Relaxed structures: amorphous Al59Hf28Zr13 oxide

A learned potential made each cell by melting and quenching, and DFT then relaxed it at 0 K.

A cell of the glass, with its volume free (Al22Hf10O63Zr5), relaxed in r2SCAN+rVV10:
100
Lattice="10.4297 0 0 0 10.4297 0 0 0 10.4297" pbc="T T T"
O 7.236 2.785 0.211
O 9.238 0.938 0.613
Al 5.757 1.845 0.647
O 4.873 3.381 0.618
O 5.566 5.959 0.577
O 10.04 8.821 0.64
O 0.339 3.562 0.813
O 0.06 6.215 0.831
O 7.533 7.582 0.806
O 2.155 7.666 0.753
Al 8.723 6.177 1.115
Hf 7.973 9.746 1.135
O 2.745 5.02 1.181
Zr 8.892 2.827 1.408
O 1.829 10.314 1.496
Al 1.052 5.001 1.641
O 4.405 8.072 1.557
O 6.521 0.674 1.684
Al 6.003 7.417 1.797
Al 3.805 3.819 1.91
Al 2.798 8.782 2.031
O 8.531 4.75 2.194
Al 10.324 8.39 2.377
O 3.232 2.332 2.568
O 9.108 7.131 2.715
Al 2.442 0.848 2.839
O 6.791 8.985 2.804
O 9.409 9.843 2.829
O 3.748 10.042 3.019
O 1.431 8.351 3.231
O 8.783 2.162 3.256
O 5.822 2.361 3.397
O 0.807 4.877 3.425
O 6 6.774 3.415
Hf 5.617 0.243 3.531
O 4.231 4.426 3.568
O 1.183 1.057 4.045
Hf 9.19 5.579 4.038
O 3.009 6.53 4.098
Al 4.674 6.023 4.207
Al 7.317 2.609 4.376
Al 6.983 8.098 4.396
Hf 9.557 0.375 4.527
Al 2.275 4.878 4.528
Al 4.451 2.804 4.576
O 7.383 0.863 4.841
O 8.059 4.138 4.9
O 4.342 1.06 5.077
O 2.688 3.254 5.125
O 10.279 6.894 5.073
O 7.753 6.704 5.201
Hf 1.703 7.668 5.206
O 8.349 9.153 5.249
O 5.753 9.264 5.225
Al 1.497 2.009 5.508
O 0.313 9.538 5.734
O 5.986 3.068 5.828
O 5.114 5.787 5.829
O 10.189 1.989 5.937
O 2.993 9.028 5.931
O 1.885 5.62 6.098
Al 4.365 10.13 6.243
Zr 6.837 5.114 6.415
Al 7.179 10.113 6.367
Zr 9.248 7.752 6.681
O 2.177 1.385 6.991
O 8.74 5.773 7.202
O 5.763 0.377 7.326
O 7.969 1.157 7.279
O 0.863 7.748 7.343
Al 6.489 2.225 7.39
O 7.332 8.568 7.372
Zr 1.604 9.779 7.431
Al 9.589 1.675 7.582
Al 1.918 5.322 7.799
O 7.478 3.71 7.986
O 3.643 10.252 8.039
O 10.394 0.329 8.343
O 6.113 5.898 8.335
O 5.172 2.932 8.439
O 2.412 3.749 8.45
Al 9.075 4.656 8.525
Hf 3.396 1.889 8.634
O 9.874 3.011 8.68
O 0.401 5.244 8.827
O 2.593 6.519 8.865
O 9.207 7.698 8.874
Al 5.26 9.951 9.038
Zr 7.107 7.563 9.088
O 5 8.198 9.285
O 1.606 9.198 9.35
Al 0.971 3.423 9.525
Hf 0.689 7.369 9.608
Hf 6.226 4.372 9.702
O 6.953 9.678 9.819
O 1.791 1.802 9.879
O 4.708 0.889 10.033
O 8.173 5.298 9.996
Hf 0.577 0.171 10.363
Hf 3.825 6.9 10.365

A cell of the glass, with its volume free (Al22Hf11O65Zr5), relaxed in r2SCAN+rVV10:
103
Lattice="10.4509 0 0 0 10.4509 0 0 0 10.4509" pbc="T T T"
Al 1.219 0.521 0.048
O 4.722 9.409 0.237
O 5.088 5.287 0.283
O 0.233 7.654 0.258
O 7.486 4.068 0.359
O 6.588 7.643 0.421
Zr 7.751 0.295 0.609
O 5.98 1.299 0.635
Hf 5.484 3.279 0.807
O 3.321 7.164 0.821
Zr 0.427 5.714 0.85
O 8.903 1.823 1.051
O 3.479 3.084 1.143
O 1.638 9.661 1.261
O 9.983 3.927 1.351
Al 10.369 8.992 1.549
O 1.235 1.767 1.584
O 8.865 6.225 1.655
Al 4.598 6.263 1.687
O 8.482 9.028 1.819
Zr 3.52 9.124 1.786
Al 8.253 4.579 1.942
Hf 7.276 7.398 2.274
Al 2.83 1.845 2.367
O 4.119 0.559 2.461
O 6.688 5.398 2.512
O 5.187 7.674 2.627
Hf 10.048 2.225 2.674
O 5.701 2.989 2.802
O 9.897 0.188 2.931
O 7.103 0.486 2.903
O 1.335 5.64 2.94
O 4.154 5.291 3.08
O 0.298 8.241 3.163
Al 5.566 1.273 3.264
O 8.462 3.488 3.279
O 2.947 8.112 3.483
Al 8.301 9.825 3.552
O 3.155 2.959 3.672
Al 2.597 4.625 3.759
O 1.973 0.871 3.902
Al 5.744 4.662 3.873
Al 1.519 7.173 3.972
O 7.411 8.362 4.04
Al 4.324 7.227 4.323
Hf 0.728 9.913 4.443
O 9.845 2.282 4.861
O 5.757 6.241 4.878
O 5.053 1.185 4.997
Al 8.205 3.312 5.042
O 2.847 6.079 5.01
O 6.509 3.721 5.154
O 9.166 9.934 5.185
O 1.655 3.726 5.286
Hf 2.921 1.839 5.525
Al 6.616 7.738 5.545
O 1.319 8.251 5.477
O 4.92 8.452 5.481
O 9.136 4.611 5.827
Al 5.774 2.432 6.138
O 4.163 3.409 6.122
Al 9.392 1.117 6.224
O 7.672 1.828 6.208
Al 0.122 3.664 6.167
O 0.787 0.501 6.281
O 8.209 7.286 6.294
O 3.222 10.354 6.318
Al 5.016 9.918 6.526
O 6.883 9.441 6.65
Hf 2.712 4.917 6.708
Al 8.742 8.93 6.719
O 0.767 5.043 7.218
Hf 2.051 8.934 7.278
O 10.029 2.465 7.397
O 5.587 1.131 7.487
Zr 9.294 5.967 7.501
O 2.306 2.38 7.581
O 9.018 10.44 7.636
O 10.345 8.172 7.655
Al 7.345 0.613 7.848
O 2.672 7.061 7.795
Al 0.904 1.325 7.941
O 7.613 4.991 8.055
O 4.491 9.358 8.232
O 3.584 4.62 8.446
O 1.334 10.168 8.731
O 5.446 6.914 8.771
O 8.449 7.391 9.049
O 7.887 1.756 9.175
O 6.833 9.955 9.305
O 4.748 2.734 9.416
Hf 3.571 6.318 9.427
Al 9.851 8.505 9.357
Hf 4.789 0.687 9.456
O 9.756 5.07 9.52
Al 5.717 8.539 9.46
O 0.651 2.09 9.622
Hf 2.728 3.114 9.651
Zr 7.109 5.922 9.686
Hf 9.228 3.069 9.799
O 2.941 1.034 10.1
O 2.02 4.995 10.311
O 9.85 10.006 10.435

A cell of the glass, with its volume free (Al22Hf10O63Zr5), relaxed in r2SCAN+rVV10:
100
Lattice="10.4122 0 0 0 10.4122 0 0 0 10.4122" pbc="T T T"
Al 5.926 1.542 0.067
O 4.97 8.039 0.055
Al 1.151 8.286 0.096
O 10.079 9.265 0.235
O 2.605 9.294 0.413
O 4.154 1.209 0.476
O 8.617 1.005 0.744
Al 4.536 6.48 0.74
O 6.283 0.014 0.905
Hf 8.851 3.124 0.921
O 2.603 3.304 0.881
O 0.237 4.227 0.855
Al 6.555 4.796 0.922
O 7.836 8.166 0.945
O 6.432 2.901 1.214
O 2.986 6.064 1.38
Zr 4.478 9.582 1.429
O 0.892 7.231 1.49
Hf 9.315 6.749 1.713
O 8.071 5.056 1.961
O 5.656 5.963 2.037
Al 3.206 2.026 2.099
Hf 8.018 9.838 2.059
Zr 1.708 4.654 2.173
Al 2.266 7.42 2.628
O 3.922 8.081 2.743
O 3.455 0.339 2.848
Al 6.117 2.485 2.921
O 8.876 2.738 2.954
O 9.177 8.289 2.978
O 1.844 2.804 3.229
O 4.433 2.754 3.239
O 10.248 5.48 3.151
O 6.388 8.892 3.276
O 6.888 0.968 3.413
O 9.334 0.193 3.623
O 1.527 8.833 3.557
O 2.169 6.087 3.836
Hf 5.676 6.897 3.842
O 6.52 3.801 3.987
Hf 8.515 4.448 4.039
Al 10.26 9.135 4.16
Al 8.398 1.526 4.307
O 7.538 6.277 4.547
Hf 3.18 9.492 4.617
Al 0.679 5.997 4.794
Al 6.523 9.919 4.764
Al 2.024 2.294 4.89
Al 4.938 3.638 4.983
O 4.716 5.438 5
O 10.256 7.538 5.118
O 4.517 7.913 5.136
O 4.916 0.009 5.407
O 1.996 0.591 5.374
O 8.464 2.889 5.429
O 9.899 4.888 5.454
Al 8.545 7.229 5.634
O 3.28 3.198 5.686
O 7.629 8.709 5.699
O 7.428 0.702 5.848
O 10.08 9.819 5.954
O 0.73 2.575 6.095
O 2.307 8.298 6.203
Hf 3.502 6.536 6.319
O 5.753 2.71 6.354
O 1.564 5.655 6.417
Al 0.489 0.862 6.594
Al 0.422 4.199 6.899
Al 8.259 9.956 6.983
O 9.27 6.895 7.228
Hf 0.532 8.23 7.232
Zr 5.344 0.8 7.261
Zr 7.689 2.863 7.282
Al 3.108 3.354 7.476
O 9.19 1.176 7.604
O 6.814 4.84 7.626
O 3.936 4.85 7.617
O 9.299 4.112 7.768
O 4.847 7.109 7.781
O 6.678 9.759 7.94
O 1.149 10.411 8.041
O 3.636 1.788 8.073
Al 5.356 5.491 8.35
O 1.573 3.646 8.354
O 9.2 9.208 8.37
O 4.347 9.737 8.483
Hf 8.397 5.681 8.626
Al 5.651 8.418 8.725
O 6.462 1.878 8.833
O 7.166 7.359 8.946
O 1.368 7.71 8.892
Zr 2.804 0.317 9.285
Hf 9.923 0.611 9.535
O 9.84 2.62 9.685
Al 8.581 8.237 9.746
Al 1.175 3.13 10.058
O 7.786 4.345 10.08
O 5.293 5.263 10.096
O 9.449 6.676 10.072
O 1.328 1.31 10.293

A cell of the glass, with its volume free (Al22Hf11O63Zr4), relaxed in r2SCAN+rVV10:
100
Lattice="10.4748 0 0 0 10.4748 0 0 0 10.4748" pbc="T T T"
O 4.271 9.484 0.198
Al 2.413 9.252 0.335
O 3.331 1.811 0.737
Al 9.307 4.71 0.66
O 8.049 5.888 0.712
O 1.894 4.671 0.959
Zr 5.334 0.447 1.147
Hf 9.982 0.604 1.068
O 2.809 7.802 1.282
Hf 3.733 3.73 1.497
O 1.419 10.177 1.489
O 7.994 0.953 1.608
O 4.612 5.583 1.819
O 6.443 9.198 1.837
Zr 6.443 6.898 1.904
O 9.359 9.308 1.914
O 5.434 2.707 2.165
O 9.998 4.211 2.217
Al 0.966 5.25 2.338
O 0.584 6.907 2.417
Al 7.817 9.954 2.547
O 0.138 1.573 2.699
O 4.164 0.23 2.763
Hf 2.34 0.922 2.808
Zr 3.296 6.959 2.907
Al 9.845 7.965 2.917
O 2.721 2.861 3.077
O 8.219 7.316 3.142
O 6.945 5.147 3.153
O 2.33 5.217 3.442
Al 9.873 2.941 3.514
O 5.229 7.439 3.474
Hf 6.237 3.407 3.805
O 8.232 2.63 4.103
Al 8.068 5.915 4.27
O 10.287 8.839 4.432
O 7.705 10.157 4.355
Al 2.68 3.895 4.648
O 9.655 5.323 4.628
O 1.754 0.211 4.738
O 4.526 3.914 4.784
O 2.671 7.784 4.791
O 0.595 3.12 4.881
Al 5.614 7.742 5.149
Al 1.441 8.962 5.147
Al 6.281 0.114 5.43
O 5.893 1.864 5.388
Al 9.167 9.865 5.369
O 7.206 6.87 5.526
O 5.189 9.342 5.493
O 7.16 4.243 5.658
Al 1.16 1.557 5.842
O 9.698 1.007 5.884
O 2.747 2.498 5.869
O 2.125 5.184 5.974
O 4.786 6.471 6.037
Hf 8.02 2.393 6.19
Hf 0.168 4.828 6.225
Al 4.446 2.733 6.322
Al 6.09 5.315 6.566
O 8.829 8.868 6.766
Hf 2.989 6.919 6.875
O 1.192 8.526 6.864
O 7.16 0.461 6.976
O 9.535 3.373 7.118
O 9.719 6.393 7.113
Al 8.045 7.214 7.107
O 4.988 4.136 7.357
O 1.223 0.946 7.594
O 6.548 8.241 7.735
O 4.359 1.658 7.848
O 3.437 8.765 7.807
O 7.213 5.806 7.893
Al 1.855 9.672 8.115
O 7.281 2.536 8.174
O 1.781 6.101 8.395
Al 5.969 1.275 8.475
Hf 7.966 9.581 8.472
O 1.266 3.445 8.564
O 4.301 6.498 8.571
Zr 10.051 2.186 8.779
Hf 0.091 7.144 8.828
Al 4.736 4.853 8.941
O 8.584 7.666 9.13
Hf 5.007 8.419 9.057
Hf 2.685 1.964 9.247
O 6.243 10.185 9.304
O 9.22 0.394 9.438
O 2.546 0.059 9.483
O 1.1 8.678 9.548
Al 7.26 6.235 9.623
Al 1.699 4.804 9.664
Al 7.06 3.174 9.832
O 3.462 3.995 9.756
O 6.197 4.683 9.897
O 10.451 5.516 10.029
O 5.855 1.966 10.162
O 8.777 3.288 10.228
O 0.712 1.848 10.358
O 6.095 7.32 10.394

A cell of the glass, with its volume free (Al22Hf10O63Zr5), relaxed in r2SCAN+rVV10:
100
Lattice="10.2732 0 0 0 10.2732 0 0 0 10.2732" pbc="T T T"
Al 3.921 4.241 0.087
O 4.33 9.17 0.112
O 9.623 4.44 0.303
O 8.061 2.04 0.376
O 6.978 8.59 0.367
O 9.385 9.807 0.449
O 2.547 7.114 0.537
O 6.062 0.684 0.57
O 9.526 7.054 0.596
Al 0.767 0.149 0.663
O 4.857 5.643 0.768
Al 6.492 2.396 1.033
Zr 1.137 3.146 1.046
O 3.081 3.684 1.576
O 7.491 5.434 1.559
Al 3.958 7.04 1.65
O 1.744 1.257 1.661
Al 9.327 8.435 1.763
O 1.094 5.254 1.887
O 0.737 9.122 2.044
Hf 5.961 9.48 2.14
O 5.958 3.466 2.323
O 5.667 7.417 2.311
Al 5.839 5.353 2.352
Zr 9.258 5.055 2.469
O 10.12 3.089 2.646
O 4.404 1.126 2.681
O 8 9.172 2.699
O 3.583 8.453 2.8
Al 2.519 4.793 3.012
O 3.919 5.859 3.041
O 6.902 1.01 3.117
Al 2.777 1.582 3.067
O 9.354 6.965 3.133
Al 2.003 9.055 3.248
Al 5.62 2.122 3.465
O 2.476 3.137 3.892
O 8.225 3.973 4.026
O 2.11 0.324 4.149
Al 9.463 2.709 4.231
O 6.193 5.725 4.158
O 5.94 9.157 4.278
Al 7.736 10.103 4.256
Hf 4.91 7.362 4.353
O 1.331 7.965 4.405
O 1.815 5.463 4.542
Al 9.922 7.643 4.593
O 9.214 1.027 4.662
O 5.761 3.036 4.905
Al 6.907 4.472 5.199
Al 1.86 3.919 5.422
O 8.759 8.737 5.351
O 0.102 3.537 5.492
O 4.424 0.922 5.55
O 3.614 8.599 5.687
O 3.895 6.137 5.889
O 7.218 0.297 6.006
O 10.139 6.662 6.055
Hf 2.011 6.946 6.083
Hf 2.504 0.225 6.16
Al 4.752 2.551 6.258
O 8.125 5.354 6.297
O 6.178 7.583 6.284
Hf 5.455 9.684 6.423
O 2.958 2.82 6.474
Zr 9.255 0.381 6.642
O 1.131 9.038 6.674
O 5.925 4.293 6.83
Al 9.896 4.905 6.808
O 0.888 1.226 7.047
O 1.534 4.922 6.992
Zr 8.202 7.285 6.952
Hf 5.08 6.082 7.434
O 5.41 1.972 7.821
O 3.708 10.125 7.804
O 9.908 3.607 8.042
Zr 1.577 2.941 8.131
O 9.118 8.99 8.078
O 8.484 1.358 8.232
Al 0.599 8.742 8.316
O 9.446 6.174 8.437
O 1.635 7.288 8.449
O 6.223 9.671 8.407
Al 5.873 3.554 8.521
O 6.786 6.86 8.636
O 4.297 7.529 8.583
O 4.398 4.652 8.672
O 7.464 4.066 9.119
Hf 4.479 0.907 9.37
O 2.895 2.033 9.41
Al 8.969 2.887 9.354
Al 5.726 8.275 9.427
Al 2.948 8.299 9.502
O 1.56 9.52 9.596
Hf 7.804 0.121 9.732
O 1.96 4.406 9.709
O 0.321 1.961 9.864
Hf 8.026 5.852 9.918
O 5.247 2.917 10.144
Hf 0.903 6.083 10.085

A cell of the glass, with its volume free (Al22Hf10O63Zr5), relaxed in r2SCAN+rVV10:
100
Lattice="10.5327 0 0 0 10.5327 0 0 0 10.5327" pbc="T T T"
Al 7.161 5.405 0.122
O 9.797 7.799 0.276
O 2.499 1.983 0.379
Al 2.525 5.548 0.352
O 4.188 6.334 0.46
O 6.994 7.1 0.484
Al 5.28 7.645 0.507
Hf 9.982 4.145 0.613
Hf 1.029 0.673 0.654
O 7.573 1.643 0.782
O 5.066 2.726 0.958
O 1.589 6.842 1.044
O 7.713 9.352 1.132
O 1.011 9.312 1.224
Al 8.6 0.287 1.302
O 10.401 2.404 1.479
Al 3.39 2.832 1.6
O 7.324 4.513 1.633
O 2.791 4.481 1.79
O 5.336 8.628 1.977
O 9.985 5.448 2.145
Hf 6.699 2.608 2.222
Hf 0.188 7.606 2.16
Al 7.149 8.377 2.617
O 1.431 0.912 2.78
O 9.272 0.38 2.894
O 8.755 7.541 2.88
Hf 8.229 5.582 3.205
O 6.528 6.744 3.292
O 3.718 2.823 3.356
O 8.487 3.12 3.405
Al 4.305 8.795 3.378
Hf 10.434 2.058 3.524
O 6.028 1.361 3.637
Al 2.759 4.466 3.559
O 2.639 8.277 3.564
O 0.251 8.783 3.84
O 3.952 10.439 3.779
O 1.264 3.505 4.031
O 7.489 9.561 3.989
O 1.841 5.838 4.266
Zr 1.862 10.103 4.302
Al 9.321 9.575 4.359
Al 4.167 1.522 4.476
O 6.932 4.739 4.806
O 4.217 5.129 4.784
Al 5.657 6.295 4.777
O 4.778 7.909 4.828
Al 6.86 0.418 4.924
O 9.244 5.318 5.031
O 10.378 0.465 5.143
Al 8.277 3.42 5.181
O 2.68 1.112 5.542
Zr 2.714 7.294 5.487
O 9.951 2.879 5.592
Hf 0.674 4.723 5.642
O 7.501 1.898 5.722
O 4.985 2.4 5.828
Al 4.145 3.933 6.136
O 9.194 8.755 6.05
O 2.105 9.146 6.167
Al 7.861 5.69 6.275
O 6.567 6.823 6.267
O 0.922 6.664 6.367
O 6.834 9.995 6.444
Al 10.175 1.452 6.644
O 2.488 4.122 6.679
Al 6.456 2.758 6.965
O 7.892 4.019 7.038
Al 10.108 7.538 7.018
O 4.059 6.969 7.053
Zr 5.662 8.494 7.342
Al 8.38 9.673 7.354
Zr 2.666 0.27 7.524
O 5.195 4.148 7.516
O 8.966 6.265 7.507
O 4.411 9.951 7.548
O 0.206 4.324 7.637
O 0.989 1.662 7.739
O 8.97 0.754 7.752
Al 9.135 4.595 8.343
O 10.456 8.557 8.35
O 3.517 2.036 8.352
Hf 1.795 3.378 8.514
O 6.684 2.05 8.639
O 7.619 8.815 8.685
Hf 4.286 6.036 8.819
O 2.384 6.673 9.2
Al 8.436 1.551 9.339
O 5.215 7.842 9.255
Hf 4.982 2.971 9.432
O 9.298 3.057 9.399
O 1.919 10.144 9.462
O 3.391 4.307 9.562
O 5.924 4.796 9.678
O 8.734 5.332 9.94
Zr 1.159 8.229 9.858
O 1.078 4.467 10.197
Al 8.196 8.276 10.295
O 9.586 0.449 10.37
